Relaxed structures from a DFT study of SiCl2OH adsorbed on Mo/Si-terminated tetragonal MoSi2(110)

They can include metastable forms and reference structures, such as a clean host or a free molecule. Learned potentials proposed many of the starting structures, and made any amorphous part.

A slab (Cl2HMo28OSi57), relaxed in rev-vdW-DF2 with the first 42 atoms held:
89
Lattice="12.0174 0 0 -6.0044 10.4182 0 0 0 25" pbc="T T F"
Si 10.746 0.245 6
Mo 8.155 0.744 6
Si 5.564 1.243 6
Si 3.021 1.733 6
Mo 0.43 2.232 6
Si 9.857 2.732 6
Si 7.314 3.222 6
Mo 4.723 3.721 6
Si 2.132 4.22 6
Si -0.411 4.71 6
Mo -3.002 5.209 6
Si 6.424 5.708 6
Si 3.881 6.198 6
Mo 1.29 6.697 6
Si -1.301 7.197 6
Si -3.844 7.686 6
Mo 5.583 8.186 6
Si 2.992 8.685 6
Si 0.449 9.175 6
Mo -2.142 9.674 6
Si -4.733 10.173 6
Mo 0 0 8.274
Si 9.426 0.499 8.274
Si 6.884 0.989 8.274
Mo 4.293 1.488 8.274
Si 1.702 1.988 8.274
Si -0.841 2.477 8.274
Mo 8.585 2.977 8.274
Si 5.994 3.476 8.274
Si 3.451 3.966 8.274
Mo 0.86 4.465 8.274
Si -1.731 4.964 8.274
Si 7.744 5.454 8.274
Mo 5.153 5.953 8.274
Si 2.562 6.452 8.274
Si 0.019 6.942 8.274
Mo -2.572 7.441 8.274
Si 6.854 7.941 8.274
Si 4.312 8.431 8.274
Mo 1.721 8.93 8.274
Si -0.871 9.429 8.274
Si -3.413 9.919 8.274
Mo 8.146 0.749 10.514
Si 3.042 1.729 10.539
Mo 0.441 2.231 10.497
Si 9.816 2.733 10.515
Mo 4.723 3.719 10.522
Mo 9.008 5.197 10.535
Mo 1.288 6.676 10.528
Mo 5.588 8.21 10.55
Mo -2.143 9.673 10.519
Si 10.742 0.249 10.562
Si 5.573 1.237 10.57
Si 7.295 3.223 10.587
Si 2.139 4.22 10.581
Si -0.409 4.72 10.573
Si 6.425 5.715 10.585
Si 3.886 6.198 10.574
Si -1.301 7.199 10.573
Si -3.848 7.687 10.585
Si 2.993 8.676 10.569
Si 0.448 9.165 10.563
Si -4.722 10.176 10.569
Si -0.89 2.54 12.589
Mo 4.303 1.473 12.711
Si 1.773 1.95 12.724
Mo 5.156 5.959 12.732
Mo -2.573 7.45 12.727
Mo 1.717 8.912 12.711
Mo -0.034 0.138 12.805
Si 9.388 0.432 12.783
Si 6.922 0.959 12.844
Mo 8.627 2.939 12.771
Si 5.963 3.473 12.85
Si 3.499 3.96 12.84
Mo 0.856 4.407 12.78
Si -1.764 5.015 12.829
Si 2.541 6.451 12.826
Si 0.044 6.929 12.839
Si -0.881 9.429 12.829
Si 7.779 5.442 12.875
Si 6.819 7.978 12.896
Si 4.344 8.423 12.874
Si -3.388 9.918 12.861
Si -0.384 1.315 14.983
Cl 0.657 3.456 15.238
Cl 9.534 2.395 15.261
O -0.187 0.797 16.531
H -0.41 1.386 17.272

A slab (Cl2HMo28OSi57), relaxed in rev-vdW-DF2 with the first 42 atoms held:
89
Lattice="12.0174 0 0 -6.0044 10.4182 0 0 0 25" pbc="T T F"
Si 10.746 0.245 6
Mo 8.155 0.744 6
Si 5.564 1.243 6
Si 3.021 1.733 6
Mo 0.43 2.232 6
Si 9.857 2.732 6
Si 7.314 3.222 6
Mo 4.723 3.721 6
Si 2.132 4.22 6
Si -0.411 4.71 6
Mo -3.002 5.209 6
Si 6.424 5.708 6
Si 3.881 6.198 6
Mo 1.29 6.697 6
Si -1.301 7.197 6
Si -3.844 7.686 6
Mo 5.583 8.186 6
Si 2.992 8.685 6
Si 0.449 9.175 6
Mo -2.142 9.674 6
Si -4.733 10.173 6
Mo 0 0 8.274
Si 9.426 0.499 8.274
Si 6.884 0.989 8.274
Mo 4.293 1.488 8.274
Si 1.702 1.988 8.274
Si -0.841 2.477 8.274
Mo 8.585 2.977 8.274
Si 5.994 3.476 8.274
Si 3.451 3.966 8.274
Mo 0.86 4.465 8.274
Si -1.731 4.964 8.274
Si 7.744 5.454 8.274
Mo 5.153 5.953 8.274
Si 2.562 6.452 8.274
Si 0.019 6.942 8.274
Mo -2.572 7.441 8.274
Si 6.854 7.941 8.274
Si 4.312 8.431 8.274
Mo 1.721 8.93 8.274
Si -0.871 9.429 8.274
Si -3.413 9.919 8.274
Mo 8.154 0.745 10.521
Mo 0.43 2.231 10.516
Mo 4.719 3.698 10.533
Mo -2.999 5.222 10.537
Mo 1.296 6.696 10.511
Mo 5.578 8.19 10.512
Mo -2.14 9.678 10.544
Si 10.739 0.249 10.572
Si 5.566 1.242 10.587
Si 3.02 1.731 10.585
Si 9.857 2.736 10.574
Si 7.317 3.225 10.565
Si 2.132 4.219 10.562
Si -0.411 4.709 10.577
Si 6.423 5.708 10.57
Si 3.883 6.198 10.564
Si -1.283 7.19 10.55
Si -3.862 7.688 10.552
Si 2.996 8.685 10.57
Si 0.46 9.171 10.552
Si -4.747 10.173 10.55
Mo 8.583 2.99 12.721
Mo 0.872 4.46 12.719
Mo 5.151 5.952 12.713
Mo -2.567 7.47 12.742
Mo 1.713 8.926 12.714
Mo 6.012 10.414 12.715
Si 6.941 0.996 12.819
Si 1.649 1.998 12.812
Si -0.818 2.476 12.846
Si 5.986 3.519 12.816
Si 3.47 4.01 12.814
Si 2.548 6.458 12.828
Si 0.051 6.924 12.826
Si 6.822 7.939 12.835
Si 4.334 8.432 12.828
Si -0.845 9.41 12.778
Si -3.455 9.909 12.768
Si 9.398 0.506 12.851
Mo 4.284 1.463 12.852
Si -1.75 4.965 12.859
Si 7.768 5.453 12.86
Si -2.397 8.131 15.033
Cl 4.265 1.431 15.254
O -3.535 8.874 15.961
Cl -0.683 8.131 16.249
H -3.234 9.362 16.748

A slab (Cl2HMo28OSi57), relaxed in rev-vdW-DF2 with the first 42 atoms held:
89
Lattice="12.0174 0 0 -6.0044 10.4182 0 0 0 25" pbc="T T F"
Si 10.746 0.245 6
Mo 8.155 0.744 6
Si 5.564 1.243 6
Si 3.021 1.733 6
Mo 0.43 2.232 6
Si 9.857 2.732 6
Si 7.314 3.222 6
Mo 4.723 3.721 6
Si 2.132 4.22 6
Si -0.411 4.71 6
Mo -3.002 5.209 6
Si 6.424 5.708 6
Si 3.881 6.198 6
Mo 1.29 6.697 6
Si -1.301 7.197 6
Si -3.844 7.686 6
Mo 5.583 8.186 6
Si 2.992 8.685 6
Si 0.449 9.175 6
Mo -2.142 9.674 6
Si -4.733 10.173 6
Mo 0 0 8.274
Si 9.426 0.499 8.274
Si 6.884 0.989 8.274
Mo 4.293 1.488 8.274
Si 1.702 1.988 8.274
Si -0.841 2.477 8.274
Mo 8.585 2.977 8.274
Si 5.994 3.476 8.274
Si 3.451 3.966 8.274
Mo 0.86 4.465 8.274
Si -1.731 4.964 8.274
Si 7.744 5.454 8.274
Mo 5.153 5.953 8.274
Si 2.562 6.452 8.274
Si 0.019 6.942 8.274
Mo -2.572 7.441 8.274
Si 6.854 7.941 8.274
Si 4.312 8.431 8.274
Mo 1.721 8.93 8.274
Si -0.871 9.429 8.274
Si -3.413 9.919 8.274
Si 10.728 0.246 10.549
Mo 8.149 0.748 10.514
Mo 0.432 2.238 10.541
Mo 4.723 3.722 10.52
Mo -3.002 5.208 10.516
Mo 1.286 6.674 10.532
Mo 5.585 8.199 10.538
Mo -2.136 9.672 10.511
Si 5.567 1.244 10.569
Si 3.032 1.73 10.552
Si 9.845 2.732 10.553
Si 7.308 3.225 10.573
Si 2.134 4.219 10.586
Si -0.412 4.707 10.586
Si 6.426 5.713 10.573
Si 3.885 6.202 10.564
Si -1.301 7.195 10.561
Si -3.843 7.686 10.576
Si 2.99 8.684 10.571
Si 0.449 9.174 10.564
Si -4.715 10.168 10.551
Mo 0.007 0.03 12.742
Mo 4.286 1.487 12.714
Mo 8.588 2.971 12.716
Mo 5.15 5.966 12.72
Mo -2.563 7.438 12.718
Mo 1.716 8.925 12.713
Si 9.39 0.495 12.829
Si 6.901 0.99 12.829
Si 1.727 1.955 12.778
Si -0.877 2.459 12.777
Si 3.507 3.972 12.815
Si -1.784 4.973 12.813
Si 7.767 5.449 12.848
Si 2.555 6.495 12.815
Si 0.034 6.984 12.812
Si -0.887 9.434 12.831
Si -3.382 9.904 12.829
Si 5.967 3.484 12.853
Mo 0.855 4.44 12.856
Si 6.836 7.939 12.857
Si 4.333 8.426 12.861
Si 0.12 0.454 15.096
Cl 0.811 4.34 15.238
H 10.083 0.904 15.858
O 10.99 0.844 16.21
Cl 1.815 0.511 16.291

A slab (Cl2HMo28OSi57), relaxed in rev-vdW-DF2 with the first 42 atoms held:
89
Lattice="12.0174 0 0 -6.0044 10.4182 0 0 0 25" pbc="T T F"
Si 10.746 0.245 6
Mo 8.155 0.744 6
Si 5.564 1.243 6
Si 3.021 1.733 6
Mo 0.43 2.232 6
Si 9.857 2.732 6
Si 7.314 3.222 6
Mo 4.723 3.721 6
Si 2.132 4.22 6
Si -0.411 4.71 6
Mo -3.002 5.209 6
Si 6.424 5.708 6
Si 3.881 6.198 6
Mo 1.29 6.697 6
Si -1.301 7.197 6
Si -3.844 7.686 6
Mo 5.583 8.186 6
Si 2.992 8.685 6
Si 0.449 9.175 6
Mo -2.142 9.674 6
Si -4.733 10.173 6
Mo 0 0 8.274
Si 9.426 0.499 8.274
Si 6.884 0.989 8.274
Mo 4.293 1.488 8.274
Si 1.702 1.988 8.274
Si -0.841 2.477 8.274
Mo 8.585 2.977 8.274
Si 5.994 3.476 8.274
Si 3.451 3.966 8.274
Mo 0.86 4.465 8.274
Si -1.731 4.964 8.274
Si 7.744 5.454 8.274
Mo 5.153 5.953 8.274
Si 2.562 6.452 8.274
Si 0.019 6.942 8.274
Mo -2.572 7.441 8.274
Si 6.854 7.941 8.274
Si 4.312 8.431 8.274
Mo 1.721 8.93 8.274
Si -0.871 9.429 8.274
Si -3.413 9.919 8.274
Mo 8.166 0.747 10.524
Mo 0.425 2.234 10.534
Si 7.33 3.217 10.525
Mo 4.699 3.723 10.489
Mo -2.997 5.2 10.526
Mo 1.295 6.693 10.516
Mo 5.584 8.174 10.531
Mo -2.137 9.691 10.532
Si 10.745 0.243 10.584
Si 5.56 1.239 10.563
Si 3.013 1.734 10.579
Si 9.867 2.729 10.575
Si 2.122 4.22 10.564
Si -0.417 4.711 10.58
Si 6.422 5.716 10.563
Si 3.876 6.2 10.578
Si -1.296 7.195 10.566
Si -3.837 7.697 10.568
Si 3.002 8.68 10.57
Si 0.453 9.164 10.569
Si -4.733 10.177 10.575
Si 5.976 3.481 12.598
Mo 0.004 0.007 12.729
Mo 0.853 4.459 12.724
Mo -2.558 7.455 12.716
Mo 1.735 8.908 12.717
Si 6.92 0.911 12.779
Mo 4.353 1.518 12.78
Mo 8.462 2.997 12.795
Si 3.439 3.969 12.805
Si 7.802 5.512 12.786
Mo 5.198 5.907 12.777
Si 2.547 6.425 12.841
Si 0.048 6.929 12.828
Si 6.845 7.975 12.831
Si -0.878 9.411 12.826
Si -3.381 9.923 12.841
Si 9.396 0.504 12.883
Si 1.687 1.997 12.853
Si -0.841 2.478 12.868
Si -1.773 4.967 12.88
Si 4.352 8.435 12.851
Si 7.297 3.225 15.011
Cl 5.328 1.895 15.256
Cl 5.969 5.186 15.266
O 7.848 3.105 16.553
H 7.235 3.209 17.299

A slab (Cl2HMo28OSi57), relaxed in rev-vdW-DF2 with the first 42 atoms held:
89
Lattice="12.0174 0 0 -6.0044 10.4182 0 0 0 25" pbc="T T F"
Si 10.746 0.245 6
Mo 8.155 0.744 6
Si 5.564 1.243 6
Si 3.021 1.733 6
Mo 0.43 2.232 6
Si 9.857 2.732 6
Si 7.314 3.222 6
Mo 4.723 3.721 6
Si 2.132 4.22 6
Si -0.411 4.71 6
Mo -3.002 5.209 6
Si 6.424 5.708 6
Si 3.881 6.198 6
Mo 1.29 6.697 6
Si -1.301 7.197 6
Si -3.844 7.686 6
Mo 5.583 8.186 6
Si 2.992 8.685 6
Si 0.449 9.175 6
Mo -2.142 9.674 6
Si -4.733 10.173 6
Mo 0 0 8.274
Si 9.426 0.499 8.274
Si 6.884 0.989 8.274
Mo 4.293 1.488 8.274
Si 1.702 1.988 8.274
Si -0.841 2.477 8.274
Mo 8.585 2.977 8.274
Si 5.994 3.476 8.274
Si 3.451 3.966 8.274
Mo 0.86 4.465 8.274
Si -1.731 4.964 8.274
Si 7.744 5.454 8.274
Mo 5.153 5.953 8.274
Si 2.562 6.452 8.274
Si 0.019 6.942 8.274
Mo -2.572 7.441 8.274
Si 6.854 7.941 8.274
Si 4.312 8.431 8.274
Mo 1.721 8.93 8.274
Si -0.871 9.429 8.274
Si -3.413 9.919 8.274
Mo 8.154 0.748 10.524
Mo 0.418 2.233 10.517
Mo 4.719 3.69 10.549
Mo -3 5.227 10.532
Mo 1.292 6.703 10.519
Mo 5.584 8.198 10.54
Si 0.478 9.173 10.528
Mo -2.129 9.672 10.487
Si -4.782 10.19 10.498
Si 10.726 0.255 10.588
Si 5.57 1.236 10.577
Si 3.018 1.73 10.566
Si 9.854 2.741 10.575
Si 7.312 3.223 10.583
Si 2.133 4.225 10.575
Si -0.413 4.718 10.568
Si 6.421 5.697 10.576
Si 3.885 6.192 10.576
Si -1.298 7.196 10.584
Si -3.843 7.673 10.576
Si 3.007 8.682 10.573
Si -3.504 9.897 12.537
Mo 8.585 2.987 12.727
Mo 0.856 4.48 12.72
Mo 5.15 5.928 12.728
Mo 1.745 8.946 12.711
Si -0.763 9.43 12.694
Mo 0.053 0.021 12.773
Si 9.399 0.515 12.846
Mo 4.209 1.342 12.816
Si 1.687 2.056 12.788
Si -0.815 2.493 12.846
Si -1.754 4.966 12.844
Si 7.781 5.455 12.845
Si 2.545 6.47 12.839
Si 0.056 6.958 12.839
Mo -2.56 7.522 12.781
Si 6.811 7.893 12.839
Si 6.916 0.991 12.879
Si 5.945 3.444 12.882
Si 3.478 3.946 12.875
Si 4.375 8.421 12.878
Si 3.491 0.121 14.93
O -2.373 8.791 14.952
Cl 1.128 0.08 15.255
H -2.567 8.367 15.81
Cl 3.983 0.533 16.928
